Relaxed point defects in Ti2Ge (P-62m)

Each is one defect in a periodic cell, named by the atoms that it adds and removes. Nearby atoms may have rearranged, and its site needn't be the most stable one. Unless it was free, the lattice is the bulk crystal's, which may come from another functional.

One interstitial O atom (Ge18OTi36), relaxed in r2SCAN with the lattice free:
55
Lattice="3.4702 -6.028 -7.0453 -6.939 0.0016 -7.046 3.4684 6.0281 -7.0463" pbc="T T T"
Ti -1.402 -2.432 -17.613
Ge 0.002 -0.001 -17.604
Ti 2.796 -0.006 -17.608
Ti -1.401 2.43 -17.602
Ti 0.883 -1.576 -15.85
Ti 5.148 -0.011 -15.866
Ti -2.584 -4.47 -15.839
Ti -1.797 -0.006 -15.843
Ti 0.887 1.558 -15.837
Ti -2.573 4.466 -15.844
Ti -1.399 -2.439 -14.087
Ge -0.002 -0.005 -14.075
Ge 6.927 -0.01 -14.082
Ti -1.408 2.417 -14.089
Ti 2.771 0.062 -14.033
Ge -0.052 4.136 -12.507
Ti 0.91 -1.607 -12.361
Ti -2.584 -4.472 -12.326
Ge -0.006 -4.038 -12.324
Ge -3.465 -2.013 -12.321
Ge 3.48 -2.023 -12.339
Ti -1.809 0.008 -12.326
Ti 5.141 0.002 -12.314
Ti 0.869 1.554 -12.253
Ge -3.492 2 -12.345
Ge 3.455 2.009 -12.293
Ti -2.587 4.45 -12.315
Ti 2.073 -3.608 -10.57
Ti -1.423 -2.489 -10.563
Ge -0.048 -0.202 -10.566
Ti 2.836 -0.065 -10.558
Ti -4.147 0 -10.571
Ti -1.457 2.407 -10.569
O 0.516 2.51 -10.561
Ti 2.138 3.637 -10.567
Ti 0.872 1.547 -8.879
Ge -0.003 -4.037 -8.793
Ge -3.467 -2.01 -8.8
Ge 3.482 -2.025 -8.795
Ti 0.918 -1.605 -8.768
Ti -1.809 0.016 -8.815
Ge -3.491 2.014 -8.812
Ge 3.449 1.992 -8.819
Ge -0.051 4.137 -8.623
Ge -0.008 -0.005 -7.061
Ti -4.171 0.057 -7.09
Ti -1.406 2.414 -7.056
Ti 2.078 3.588 -7.055
Ti 2.061 -3.605 -7.024
Ti -1.394 -2.443 -7.027
Ti 2.791 -0.01 -7.045
Ti 0.906 -1.559 -5.302
Ti -1.791 -0.013 -5.275
Ti 0.892 1.554 -5.302
Ge 0.022 0.01 -3.526
